Relaxed surfaces of Sc3C4 (P4/mnc)

Miller indices refer to the conventional cell with roughly a = 7.5 Å, c = 15.1 Å. A slab's termination, or an adsorbate's site, needn't be the most stable one. Unless it was free, the lattice is the bulk crystal's, which may come from another functional.

A (211) slab (160 C and 120 Sc atoms), relaxed in r2SCAN with the first 118 atoms held:
280
Lattice="16.7758 0 0 -6.7103 15.4039 0 0 0 28.7695" pbc="T T F"
Sc 15.684 0.025 11.664
C 11.028 2.259 11.777
C 8.557 6.117 11.808
C 5.026 7.419 11.975
C 8.444 7.43 12.023
C 11.687 7.433 12.036
C 1.678 7.592 11.994
C 6.71 15.294 11.994
Sc 8.75 2.338 12.134
Sc 6.418 4.534 12.076
C 4.53 6.189 12.133
C -1.671 7.444 12.084
Sc 11.157 0.152 12.235
C 4.065 4.939 12.2
C 6.405 2.402 12.419
Sc 1.678 5.312 12.503
C -1.175 6.263 12.464
Sc 6.71 13.013 12.503
Sc 3.312 12.345 12.564
Sc 0.086 12.354 12.606
Sc -3.441 12.373 12.689
Sc 10.108 12.382 12.731
C 2.054 15.288 12.722
Sc 4.026 2.479 12.764
C 11.574 6.336 12.789
C -0.71 5.102 12.935
Sc 6.418 0.326 13.015
C 1.678 3.183 12.978
C 6.71 10.885 12.978
C -3.353 10.248 13.065
C 3.409 10.26 13.119
C 10.012 10.259 13.115
Sc 13.713 4.789 13.219
C -0.002 10.271 13.169
C 4.065 0.013 13.3
C 1.678 1.932 13.257
C 6.71 9.634 13.257
C 1.847 14.184 13.445
Sc -0.671 2.637 13.471
C 11.367 5.231 13.512
Sc 0.086 8.146 13.545
Sc 3.312 8.137 13.503
Sc -3.441 8.165 13.628
Sc 6.71 7.506 13.732
Sc 10.108 8.174 13.67
Sc -5.033 15.208 13.732
C 13.725 2.713 13.815
C -2.18 14.256 13.77
C 16.066 0.177 14.034
Sc 8.973 4.963 13.999
Sc 11.381 2.777 14.1
C 8.891 14.33 14.101
Sc 13.713 0.581 14.158
C 6.71 5.226 14.241
C -5.033 12.928 14.241
C -1.684 13.076 14.15
C 1.733 13.086 14.198
C 4.977 13.089 14.211
C 8.395 13.1 14.259
C 4.863 14.403 14.426
C 9.103 2.857 14.457
C 11.367 0.306 14.611
Sc 4.447 5.091 14.57
Sc -1.661 10.621 14.734
Sc 5.012 10.622 14.739
Sc 6.71 2.923 14.754
Sc 1.699 10.629 14.77
Sc 8.372 10.63 14.775
Sc 11.743 10.625 14.754
Sc 8.973 0.755 14.938
C 2.054 5.541 14.898
C 4.318 2.99 15.052
C 1.847 6.847 15.082
C -1.684 8.15 15.25
C 6.71 0.621 15.268
C 1.733 8.161 15.297
C 4.977 8.164 15.311
C 11.743 8.323 15.268
Sc 2.04 3.069 15.409
Sc -0.293 5.265 15.351
C -2.18 6.92 15.408
C 8.395 8.175 15.359
Sc 4.447 0.883 15.51
C 14.131 5.669 15.475
C -0.305 3.133 15.694
C 8.891 6.994 15.738
Sc 11.743 6.042 15.777
Sc -3.398 13.076 15.839
Sc 0 13.744 15.777
Sc 10.151 13.085 15.881
C 2.054 0.615 15.997
Sc 14.091 3.21 16.038
Sc 3.398 13.113 16.006
Sc 6.625 13.104 15.964
C 4.863 7.066 16.064
C 9.356 5.833 16.209
Sc -0.293 1.057 16.29
C 11.743 3.914 16.252
C 6.712 10.979 16.339
C 0 11.616 16.252
C -3.302 10.991 16.393
C 3.302 10.99 16.39
C 10.064 11.002 16.444
C 11.743 2.663 16.531
Sc 7.003 5.52 16.494
C 0 10.365 16.531
C 14.131 0.744 16.574
Sc 9.395 3.367 16.745
C -4.863 14.915 16.72
C 4.657 5.962 16.786
Sc -3.398 8.868 16.778
Sc 10.151 8.877 16.82
Sc 3.398 8.905 16.945
Sc 6.625 8.896 16.903
Sc 11.743 0.535 17.006
Sc 0 8.237 17.006
C 7.885 14.987 17.045
C 7.015 3.444 17.089
Sc 5.357 3.587 7.485
C 3.371 3.488 7.826
C 6.021 1.404 8.019
Sc 1.103 3.578 8.022
Sc 3.275 1.424 8.348
C -1.296 3.731 8.251
Sc 1.56 9.028 8.407
Sc -1.189 14.651 8.428
C -1.424 5.03 8.496
Sc 5.036 8.975 8.474
C 7.247 1.354 8.594
C 1.023 1.49 8.611
C 1.623 6.836 8.788
C -3.295 14.462 8.788
Sc 15.448 1.629 8.945
C 10.621 3.774 8.917
Sc 13.127 3.938 8.852
C 11.014 5.041 8.907
C 8.431 6.482 9.005
C 5.024 6.638 8.964
Sc -5.645 14.849 8.991
C 13.068 1.671 9.236
C 5.57 5.489 9.22
C -1.611 6.139 9.153
C 11.784 6.07 9.167
C -4.337 10.26 9.159
Sc 10.323 11.364 9.323
C 8.747 14.584 9.312
Sc 8.423 4.497 9.363
C 1.519 5.696 9.414
Sc 3.272 11.699 9.445
Sc -3.345 12.319 9.405
C 8.219 1.391 9.493
Sc 10.789 1.72 9.548
Sc 6.728 11.572 9.47
Sc 0.077 11.66 9.527
C 6.025 4.244 9.553
C 3.316 9.498 9.661
C 0.093 9.549 9.814
C 6.535 9.571 9.835
C -3.378 9.747 9.819
Sc 6.437 15.054 9.773
Sc 3.609 4.116 9.914
Sc 10.072 7.423 9.895
C 8.621 13.445 9.977
C 1.312 4.571 10.145
C 10.049 9.594 10.071
C 4.038 14.67 10.056
Sc 6.953 7.389 10.16
Sc 5.918 2.004 10.319
Sc 13.433 6.721 10.432
Sc -0.03 7.392 10.359
Sc 3.232 7.366 10.393
C 4.545 13.526 10.477
Sc 1.723 14.597 10.499
C 3.686 1.954 10.556
Sc -1.083 4.287 10.692
C 8.5 12.329 10.729
C -0.675 14.714 10.724
C 5.024 12.303 10.801
C -1.232 13.503 10.804
Sc 1.294 2.054 10.865
C 1.7 12.253 10.892
C -5.047 12.453 10.911
Sc -3.08 15.261 10.948
C 13.431 4.471 11.041
C -1.667 12.247 10.971
C 15.811 2.108 11.162
C -5.212 13.759 11.191
Sc 11.169 4.431 11.253
C -5.428 15.061 11.313
Sc 13.423 2.223 11.486
Sc -1.701 9.88 11.482
Sc 1.668 9.876 11.513
Sc 5.059 9.86 11.538
Sc 8.427 9.89 11.52
Sc 11.683 9.806 11.552
C 8.739 4.774 11.664
Sc 2.261 5.685 17.23
C 9.34 0.922 17.305
Sc 4.657 3.482 17.317
C 2.182 15.056 17.333
Sc 7.012 1.289 17.393
C -5.008 13.778 17.426
C 8.39 13.802 17.42
C -1.776 13.921 17.394
C -0.009 5.973 17.507
C 5.045 13.658 17.486
C 1.705 13.819 17.481
C -1.876 15.209 17.705
C 2.441 3.608 17.754
C 4.655 1.115 17.923
Sc -2.289 5.876 17.918
Sc -1.697 11.379 17.948
Sc 11.8 11.401 17.938
Sc 0.011 3.631 18.014
Sc 1.651 11.409 17.974
Sc 5.041 11.399 17.984
Sc 8.399 11.379 18.037
Sc 2.24 1.444 18.243
C 11.996 6.213 18.296
C -0.013 1.401 18.444
C 11.824 7.512 18.425
Sc 12.034 3.777 18.538
C 14.32 3.808 18.477
Sc 9.673 5.921 18.507
C 7.44 6.758 18.517
C 11.773 8.879 18.546
C 5.005 9.063 18.618
C 8.329 9.221 18.587
C -1.794 8.902 18.717
C 8.307 7.819 18.774
C 1.659 8.963 18.765
Sc 14.458 1.616 18.887
Sc 5.092 6.786 18.87
C 9.674 3.802 18.978
C 2.199 7.747 19.033
Sc 3.525 13.931 19.111
Sc 10.012 14.515 19.05
Sc 7.423 3.754 19.213
Sc 6.74 13.904 19.177
Sc -0.093 14.038 19.183
C 11.994 1.211 19.321
Sc -3.388 13.917 19.29
C 2.716 6.592 19.399
Sc 9.75 1.709 19.462
C -1.808 7.792 19.522
C -3.195 11.736 19.61
Sc 0.371 6.231 19.68
C 10.139 11.623 19.698
C 6.614 11.731 19.697
C 0.06 11.812 19.713
C 7.379 1.427 19.803
C 5.172 4.745 19.822
C 3.361 11.781 19.834
Sc 2.653 4.112 19.943
Sc 10.065 9.072 19.862
Sc 6.63 9.627 19.962
Sc -0.106 9.718 20.044
C 11.884 0.15 20.138
C 5.184 3.519 20.097
Sc 3.44 9.612 20.051
Sc -3.527 9.778 20.104
C -1.82 6.685 20.209
C -5.049 15.156 20.243
C 7.947 0.321 20.31
Sc 5.03 1.225 20.262
C 0.425 4.189 20.257
C 11.006 10.99 20.38
C 8.36 15.193 20.361
C -1.694 14.389 20.541
C 2.409 0.776 20.561
Sc 0.335 1.87 20.634
C 2.819 2.033 20.615
Sc -1.741 4.27 20.592
C 1.799 14.586 20.588
C 5.124 14.388 20.734
C 14.91 0.91 21.031
Sc 1.695 12.366 21.034
Sc 5.138 12.241 21.116
Sc -1.716 12.349 21.087
C 14.898 2.211 21.22

A (313) slab (200 C and 150 Sc atoms), relaxed in r2SCAN with the first 144 atoms held:
350
Lattice="16.802 0 0 -3.3499 23.4868 0 0 0 27.3029" pbc="T T F"
Sc 15.612 1.238 11.575
C 13.542 12.954 11.55
C 11.288 18.865 11.613
C 1.255 20.787 11.565
Sc 0.351 6.779 11.739
C 7.854 8.31 11.662
C -1.293 18.517 11.674
Sc 14.304 4.437 11.801
C 10.617 22.844 11.829
C 3.812 0.544 11.873
Sc 9.437 1.319 11.933
Sc 8.103 10.745 11.912
C 7.769 13.127 11.9
Sc 7.417 15.463 11.939
C 7.108 17.75 11.903
Sc 6.752 20.135 11.936
C 9.086 3.655 11.971
Sc 8.752 6.038 11.96
C 13.042 16.239 11.998
C 2.887 17.425 12.042
C 6.396 22.52 11.969
Sc -0.298 10.004 12.133
Sc 2.551 12.346 12.071
C 9.001 8.473 12.21
C -2.005 21.752 12.198
C 3.313 3.829 12.321
Sc 1.243 15.545 12.297
C 12.249 19.482 12.306
C 2.216 21.404 12.259
C 0.685 1.589 12.588
Sc 14.187 7.805 12.596
Sc -0.984 13.261 12.596
C 4.562 3.527 12.685
C -0.547 4.715 12.734
Sc 0.615 18.689 12.671
Sc 11.069 3.945 12.776
C 2.611 7.139 12.802
Sc 9.016 18.153 12.831
C 11.547 22.793 12.787
Sc 5.903 0.842 12.873
C 3.891 7.506 12.901
Sc 9.644 13.388 12.94
C 8.863 20.436 12.945
Sc 8.346 22.667 12.886
C 11.714 1.636 12.975
C 5.843 3.275 12.969
C 11.012 6.319 13.047
C 5.141 7.958 13.04
Sc 13.559 10.949 12.97
C 10.359 11.108 12.984
Sc -1.649 16.54 13.008
C 3.848 17.289 12.96
C 3.146 21.972 13.032
Sc -0.055 22.131 13.045
C 12.963 2.087 13.114
Sc 10.952 8.751 13.143
Sc 5.158 10.413 13.13
C 4.641 12.644 13.071
C 9.656 15.791 13.055
Sc 3.861 19.692 13.076
C 14.244 2.454 13.214
Sc 5.786 5.649 13.24
C 1.958 10.288 13.229
Sc 4.488 14.927 13.185
C 0.6 4.878 13.282
C 12.292 6.066 13.331
Sc 12.889 14.392 13.345
Sc 2.668 1.788 13.42
C -0.632 8.005 13.428
Sc -2.314 19.82 13.42
C 13.542 5.765 13.694
C 1.255 13.598 13.71
Sc 12.262 17.535 13.719
C 7.854 1.12 13.806
C -1.293 11.328 13.818
C 11.288 11.676 13.757
Sc 10.954 20.734 13.945
Sc -2.999 23.076 13.883
C 7.769 5.938 14.045
C 7.108 10.56 14.047
C 10.617 15.655 13.974
C 0.462 16.841 14.017
Sc 8.103 3.556 14.056
Sc 7.417 8.274 14.083
C 13.042 9.05 14.143
Sc 6.752 12.945 14.08
C 6.396 15.331 14.113
Sc 6.087 17.617 14.077
C 5.736 19.953 14.115
Sc 5.402 22.335 14.104
Sc 2.551 5.157 14.215
C 2.887 10.236 14.187
Sc -0.298 2.815 14.277
C -2.005 14.563 14.342
C 9.001 1.284 14.354
Sc 1.243 8.356 14.441
C 2.216 14.215 14.403
C 12.249 12.293 14.451
C -0.037 20.126 14.466
Sc 14.187 0.616 14.741
Sc 15.818 6.071 14.74
C 14.137 17.886 14.732
Sc 0.615 11.499 14.815
C 1.212 19.825 14.829
C 11.547 15.603 14.931
Sc 7.719 20.242 14.921
C 12.905 21.012 14.878
C -0.739 23.437 14.946
C 3.891 0.317 15.046
Sc 9.016 10.963 14.975
Sc 8.346 15.478 15.03
Sc 2.553 17.139 15.017
Sc 13.559 3.759 15.115
C 10.359 3.919 15.128
Sc 9.644 6.199 15.084
C 3.848 10.1 15.105
C 8.863 13.246 15.09
C 8.364 17.933 15.12
C 2.493 19.572 15.113
C 5.141 0.768 15.185
C 4.641 5.455 15.215
C 9.656 8.602 15.2
Sc 15.153 9.351 15.152
Sc 3.861 12.502 15.22
C 3.146 14.783 15.176
Sc -0.055 14.942 15.19
C 7.662 22.616 15.191
Sc 10.952 1.562 15.287
Sc 5.158 3.224 15.274
Sc 4.488 7.738 15.329
C 9.613 18.384 15.259
C 1.958 3.098 15.373
C 10.894 18.752 15.358
C -2.75 21.176 15.426
Sc 2.436 21.946 15.384
Sc 12.889 7.202 15.489
C 8.942 22.363 15.475
C 16.17 0.815 15.573
Sc 14.489 12.63 15.564
Sc -0.682 18.085 15.564
C 10.192 22.062 15.839
C 11.288 4.487 15.901
C 1.255 6.409 15.854
Sc 12.262 10.346 15.863
Sc 0.671 20.952 7.768
C -0.285 18.823 8.09
C 14.079 5.916 8.268
Sc -2.619 22.018 8.427
Sc 2.489 4.13 8.594
C 2.75 21.45 8.646
C 3.979 21.936 8.616
Sc 0.162 1.883 8.734
Sc 13.047 4.039 8.683
C 13.889 1.893 8.802
C 5.234 22.349 8.794
Sc 8.413 1.354 8.867
Sc 7.826 5.565 8.881
C 8.144 3.53 8.977
C 0.614 19.116 8.968
Sc 5.699 20.154 8.991
C -0.577 22.115 8.992
Sc -0.515 5.167 9.114
C 8.152 15.038 9.09
C 11.402 21.001 9.095
Sc 11.042 23.15 9.074
C 5.472 1.265 9.169
C 12.549 20.386 9.171
C 14.774 2.559 9.516
C 4.589 4.456 9.518
C 14.263 6.241 9.522
C 13.802 20.102 9.51
C 2.024 2.291 9.576
Sc 15.447 8.394 9.598
C 7.715 20.157 9.741
C 10.409 1.422 9.817
C 9.738 6.284 9.814
C 8.91 15.715 9.836
C 13.113 23.461 9.762
Sc 10.025 3.781 9.934
Sc 14.363 11.675 9.915
Sc 0.646 13.851 9.904
Sc 7.271 22.681 9.9
C 1.363 5.313 9.965
C 3.929 7.841 10.006
Sc 9.552 8.583 10.005
C 9.367 10.889 9.965
Sc 8.867 13.023 9.968
Sc 8.228 18.012 9.975
C 6.359 1.105 10.099
C 5.547 5.109 10.106
Sc 2.472 19.584 10.104
Sc 1.224 22.833 10.052
C 15.733 3.233 10.167
Sc -0.148 17.307 10.151
Sc 3.993 2.375 10.488
C 0.382 8.623 10.522
C -0.541 11.977 10.541
Sc 14.148 14.968 10.523
Sc -0.965 20.44 10.505
Sc 12.31 1.779 10.637
C 12.23 4.134 10.639
Sc 11.71 6.363 10.628
C 4.883 10.569 10.647
C 14.815 6.51 10.725
C 11.726 8.801 10.725
C 3.703 11.14 10.674
Sc 9.644 20.587 10.689
C 6.541 5.724 10.802
Sc 3.312 6.029 10.792
Sc 2.541 9.138 10.828
C 12.945 9.274 10.844
Sc 11.13 11.117 10.845
C 2.728 14.395 10.811
C 3.985 14.801 10.772
Sc 13.522 18.239 10.821
C 4.643 19.736 10.846
Sc 1.703 0.273 10.895
Sc 7.117 3.355 10.879
Sc 5.814 8.084 10.851
C 6.169 10.451 10.944
C 11.019 13.547 10.909
C 10.354 18.258 10.887
C 9.638 22.973 10.89
C 7.397 0.978 10.958
C 14.217 9.719 11.002
C 5.258 15.157 10.951
Sc 4.435 22.17 11.04
C 0.625 12.053 11.131
Sc 5.546 12.782 11.097
C -0.569 15.238 11.082
Sc 10.851 15.967 11.121
C 1.921 17.523 11.138
Sc 5.088 17.491 11.067
C 12.28 13.284 11.172
Sc 12.861 21.543 11.214
Sc 1.071 3.535 11.345
C 15.531 4.137 15.941
C 4.518 17.417 15.953
C 10.617 8.377 16.112
Sc 10.956 13.537 16.062
Sc 13.787 15.807 16.101
C 4.405 22.189 16.146
Sc 7.431 1.077 16.207
C 7.097 3.396 16.215
Sc 6.766 5.767 16.226
Sc 4.775 19.883 16.215
C 13.079 1.876 16.292
C 2.872 3.042 16.35
Sc 6.173 10.485 16.27
Sc 5.403 15.135 16.304
Sc -0.834 21.418 16.331
C 14.859 7.334 16.36
C 6.374 8.175 16.357
C 0.481 9.69 16.355
C 5.703 12.767 16.382
Sc 13.123 19.103 16.377
Sc 1.224 1.133 16.545
C 2.227 7.048 16.526
C 12.245 5.103 16.611
C -0.136 12.891 16.62
C 5.638 17.625 16.57
Sc 12.418 22.367 16.81
C 14.078 10.862 16.905
Sc 0.656 4.344 16.954
C 1.142 12.652 16.979
Sc 10.864 16.766 16.974
Sc 9.069 3.697 17.147
C 11.442 8.188 17.102
Sc 8.436 8.417 17.111
Sc 2.643 9.984 17.061
Sc 7.956 13.123 17.059
C 12.84 13.882 17.064
C 9.453 1.405 17.214
C 8.262 10.778 17.216
C 2.413 12.394 17.195
C -0.772 16.196 17.156
Sc 10.067 19.994 17.229
Sc 15.131 2.202 17.296
C 3.859 2.909 17.275
C 8.852 6.156 17.302
Sc -0.069 7.648 17.306
C 3.155 7.656 17.259
C 10.803 11.49 17.334
Sc 2.361 14.795 17.309
C 7.33 15.502 17.264
C 0.514 16.608 17.301
Sc 6.388 22.543 17.28
C 9.543 11.114 17.384
C 9.804 14.79 17.426
C 1.739 17.085 17.42
Sc 7.702 17.814 17.361
C -1.366 19.366 17.409
C 7.075 20.145 17.403
Sc 4.518 0.6 17.499
Sc 3.848 5.3 17.456
C 8.616 15.323 17.495
Sc 1.792 19.523 17.511
C 1.263 21.739 17.506
Sc 14.55 5.414 17.555
C 14.004 13.991 17.647
Sc 12.881 0.097 17.69
Sc -0.755 10.955 17.678
C 12.912 17.305 17.819
C -2.252 22.631 17.974
C 10.5 1.313 18.072
Sc 10.917 6.233 18.054
C 7.973 20.854 18.136
Sc 6.166 3.192 18.249
Sc 5.293 7.826 18.233
Sc 12.906 12.022 18.232
Sc 4.524 12.832 18.205
C 4.119 14.981 18.218
Sc 3.922 17.312 18.152
C 9.797 18.128 18.243
C 12.055 20.401 18.239
Sc 3.468 22.098 18.204
C 6.419 0.922 18.303
Sc 12.311 3.186 18.286
Sc -0.882 14.219 18.269
C 3.758 19.615 18.346
C 0.425 2.408 18.4
C 5.786 5.664 18.422
C 4.528 10.43 18.446
C 14.871 0.028 18.584
Sc -1.964 17.529 18.553
C -0.795 19.665 18.595
C -1.287 23.29 18.629
C -0.304 5.853 18.7
C 8.926 21.518 18.705
C 14.286 3.68 18.847
C 11.397 1.176 18.993
C 2.089 4.893 19.042
C 0.95 5.531 18.999
Sc 2.46 2.739 19.083
C 5.462 9.899 19.102
Sc -2.807 20.739 19.082
Sc 7.784 5.66 19.181
Sc 11.65 18.405 19.216
C 5.355 22.341 19.164
Sc 8.395 1.041 19.28
C 10.463 4.448 19.258
Sc 5.656 20.321 19.289
C 2.929 0.47 19.359
Sc 16.711 0.525 19.416
C 8.075 3.431 19.399
C 9.333 3.856 19.519
Sc 0.476 21.828 19.465
Sc 10.999 21.773 19.603
Sc 16.099 3.884 19.739
C -0.608 19.977 19.853

A (111) slab (120 C and 90 Sc atoms), relaxed in r2SCAN with the first 97 atoms held:
210
Lattice="10.6099 0 0 5.305 15.9426 0 0 0 30.33" pbc="T T F"
Sc 10.61 9.751 11.723
C 13.742 12.76 11.675
Sc 8.555 7.026 11.814
C 5.305 10.187 11.876
C 3.159 7.333 12.048
Sc 6.391 4.62 12.153
C 11.656 4.6 12.21
C 9.498 1.893 12.299
C 13.262 8.514 12.413
C 10.61 11.808 12.448
Sc 13.86 14.776 12.442
Sc 4.312 2.209 12.508
C 8.464 15.162 12.453
Sc 5.305 12.412 12.661
Sc 11.603 6.673 12.815
C 2.652 0.367 12.91
C 12.756 9.663 12.87
Sc 7.359 10.049 12.881
C 10.61 13.016 12.875
C 6.417 6.989 13.024
C 4.259 4.281 13.113
Sc 9.524 4.261 13.17
C 2.146 1.549 13.275
C 5.305 14.637 13.446
Sc 7.359 1.856 13.509
C 7.478 12.064 13.648
Sc 10.61 15.073 13.6
Sc 12.723 12.051 13.686
C 9.498 9.318 13.846
Sc 4.312 6.275 13.943
C 6.368 7.985 13.912
C 9.547 7.985 13.912
Sc 4.312 9.695 13.881
C 9.498 6.652 13.979
Sc 2.113 3.92 14.139
Sc 10.61 0.897 14.224
C 7.478 3.906 14.177
Sc 7.359 14.115 14.316
C 5.305 1.333 14.378
C 12.756 14.422 14.55
C 4.259 11.689 14.711
Sc 9.524 11.709 14.654
C 6.417 8.981 14.801
C 10.61 2.954 14.95
Sc 7.359 5.922 14.943
C 13.262 15.603 14.914
C 2.146 6.308 14.954
Sc 11.603 9.297 15.009
Sc 5.305 3.558 15.163
Sc 14.922 13.761 15.316
C 8.464 0.809 15.372
Sc 3.25 1.195 15.382
C 10.61 4.163 15.376
C 2.652 7.456 15.411
C 9.498 14.077 15.525
C 11.656 11.37 15.615
Sc 6.391 11.35 15.671
C 3.159 8.637 15.776
C 5.305 5.783 15.948
Sc 8.555 8.944 16.01
C 3.132 3.21 16.149
Sc 10.61 6.219 16.102
Sc 8.497 3.197 16.187
C 1.112 0.465 16.347
Sc 6.298 0.842 16.383
Sc 11.603 13.363 16.444
C 6.368 15.074 16.413
C 9.547 15.074 16.413
C 6.417 13.74 16.48
Sc 13.802 11.008 16.64
Sc 5.305 7.986 16.725
C 8.437 10.995 16.678
Sc 3.25 5.261 16.817
C 10.61 8.422 16.879
C 8.464 5.568 17.051
C 6.351 2.835 17.212
Sc 1.086 2.855 17.156
C 4.193 0.128 17.302
C 7.957 6.749 17.416
Sc 8.555 13.01 17.445
Sc 9.617 0.444 17.511
C 5.305 10.042 17.451
C 13.769 13.396 17.455
Sc 10.61 10.647 17.664
Sc 6.298 4.908 17.818
C 7.451 7.897 17.873
Sc 12.664 8.283 17.883
C 5.305 11.251 17.877
C 13.262 14.545 17.913
C 11.722 5.224 18.026
C 9.564 2.516 18.116
Sc 4.219 2.496 18.173
C 12.756 15.726 18.277
C 10.61 12.872 18.449
Sc 2.054 0.09 18.511
Sc 5.305 13.308 18.603
C 12.783 10.299 18.65
Sc 9.478 3.925 7.607
C 10.624 9.653 7.756
C 8.731 1.379 7.871
Sc 10.728 14.318 7.853
C 7.855 2.34 8.059
Sc 12.849 11.614 8.083
C 9.368 5.876 8.295
C 7.364 3.54 8.358
Sc 4.089 6.36 8.507
C 5.457 0.347 8.589
C 12.687 13.65 8.629
Sc 2.155 3.68 8.698
Sc 10.593 0.98 8.832
Sc 9.537 7.895 8.814
C 11.311 9.952 8.818
C 4.156 9.896 8.871
C 4.239 11.236 8.887
Sc 7.531 13.874 8.899
Sc 9.56 11.388 9.019
C 4.003 8.611 9.072
C 2.259 5.751 9.24
Sc 12.767 15.86 9.195
Sc 5.448 2.586 9.25
C 10.757 3.124 9.319
Sc 7.446 5.614 9.288
C 2.026 0.109 9.43
C 9.534 13.49 9.603
C 2.511 1.278 9.812
C 5.17 4.697 9.82
Sc 14.753 13.381 9.797
C 7.495 8.023 9.92
C 11.817 10.638 9.879
Sc 12.577 7.824 10.005
Sc 6.224 10.96 10.023
Sc 10.608 5.341 10.148
C 3.214 2.328 10.268
C 5.302 5.92 10.312
C 7.958 9.19 10.325
Sc 9.648 15.694 10.302
Sc 8.547 2.933 10.403
C 6.343 13.13 10.52
C 14.86 15.791 10.541
C 8.433 10.409 10.69
Sc 11.69 13.134 10.729
C 10.6 7.541 10.89
Sc 13.851 10.639 11.033
Sc 5.321 7.949 11.085
C 8.432 4.95 11.178
C 6.44 2.224 11.336
Sc 3.209 5.058 11.271
C 6.419 0.879 11.393
C 9.582 0.886 11.41
Sc 1.04 2.612 11.443
Sc 6.3 15.117 11.48
C 11.778 15.496 11.473
Sc 8.518 12.776 11.708
Sc 7.405 10.268 18.66
C 4.155 7.49 18.846
Sc 9.628 7.917 18.811
Sc 9.596 4.527 18.936
C 4.179 4.818 18.943
C 11.659 6.225 18.92
C 4.218 6.166 19.019
Sc 7.454 2.14 19.083
C 2.178 2.167 19.143
Sc 10.611 15.056 19.244
Sc 12.675 12.374 19.317
C 5.321 15.508 19.425
Sc 4.157 9.913 19.692
C 9.557 9.907 19.72
C 7.475 12.635 19.692
C 11.69 7.23 19.801
C 5.312 1.152 20.029
Sc 2.079 4.224 19.954
C 7.449 4.426 19.985
C 7.965 13.852 20.018
Sc 6.194 7.505 20.142
Sc 10.628 1.777 20.198
Sc 9.691 12.037 20.269
Sc 13.954 15.217 20.314
C 7.931 5.617 20.374
C 8.438 15.028 20.373
C 14.706 12.44 20.466
C 5.464 2.31 20.598
C 8.526 6.758 20.627
C 6.492 9.646 20.621
Sc 11.691 9.599 20.719
Sc 3.134 1.465 21.045
Sc 5.195 4.481 20.973
C 8.366 1.348 21.124
C 10.494 3.976 21.052
C 11.94 14.452 21.235
Sc 6.269 11.59 21.323
Sc 8.46 9.038 21.398
C 11.633 11.841 21.421
C 11.739 13.167 21.436
Sc 3.317 7.322 21.515
C 4.593 13.099 21.549
Sc 6.366 15.133 21.505
Sc 10.698 6.311 21.622
C 5.199 6.44 21.637
C 13.729 9.551 21.576
Sc 8.523 3.427 21.694
Sc 6.549 0.692 21.851
C 3.301 3.481 21.929
C 1.259 1.205 22.037
C 2.886 4.71 22.237
Sc 13.621 11.432 22.305
C 1.973 5.635 22.425
C 10.513 8.375 22.61
C 5.306 13.378 22.598
Sc 1.19 3.203 22.712
C 9.906 9.387 23.044
